Relaxed surfaces of Ta2C (P-3m1)

Miller indices refer to the conventional cell with roughly a = 3.1 Å, c = 4.9 Å. A slab's termination, or an adsorbate's site, needn't be the most stable one. Unless it was free, the lattice is the bulk crystal's, which may come from another functional.

A (0001) slab with OH added as an adsorbate (C8HOTa16), relaxed in RPBE with the first 12 atoms held:
26
Lattice="6.2723 0 0 -3.1362 5.432 0 0 0 22.4009" pbc="T T F"
Ta 1.568 0.905 6.233
Ta 4.704 0.905 6.233
Ta 0 3.621 6.233
Ta 3.136 3.621 6.233
C 0 0 7.445
C 3.136 0 7.445
C -1.568 2.716 7.445
C 1.568 2.716 7.445
Ta 0 1.811 8.695
Ta 3.136 1.811 8.695
Ta -1.568 4.527 8.695
Ta 1.568 4.527 8.695
Ta 1.568 0.905 11.204
Ta 4.704 0.905 11.219
Ta 0 3.621 11.204
Ta 3.136 3.621 11.204
C 1.568 2.716 12.377
C 3.137 0.001 12.467
C 6.271 0.001 12.467
C 4.704 2.715 12.467
Ta -1.568 4.527 13.637
Ta 0.045 1.837 13.661
Ta 3.091 1.837 13.66
Ta 1.568 4.475 13.661
O 4.705 0.905 14.978
H 4.705 0.906 15.945

A (0001) slab with OH added as an adsorbate (C8HOTa16), relaxed in RPBE with the first 12 atoms held:
26
Lattice="6.2723 0 0 -3.1362 5.432 0 0 0 22.4009" pbc="T T F"
Ta 1.568 0.905 6.233
Ta 4.704 0.905 6.233
Ta 0 3.621 6.233
Ta 3.136 3.621 6.233
C 0 0 7.445
C 3.136 0 7.445
C -1.568 2.716 7.445
C 1.568 2.716 7.445
Ta 0 1.811 8.695
Ta 3.136 1.811 8.695
Ta -1.568 4.527 8.695
Ta 1.568 4.527 8.695
Ta 1.572 0.908 11.196
Ta 4.699 0.908 11.196
Ta -0.001 3.622 11.196
Ta 3.135 3.616 11.196
C 6.272 0 12.425
C 3.135 0.003 12.452
C 1.57 2.715 12.452
C 4.701 2.715 12.452
Ta 3.135 1.811 13.648
Ta -0.001 1.809 13.683
Ta -1.57 4.527 13.683
Ta 1.568 4.528 13.683
O 6.272 0 15.064
H 6.271 0 16.034
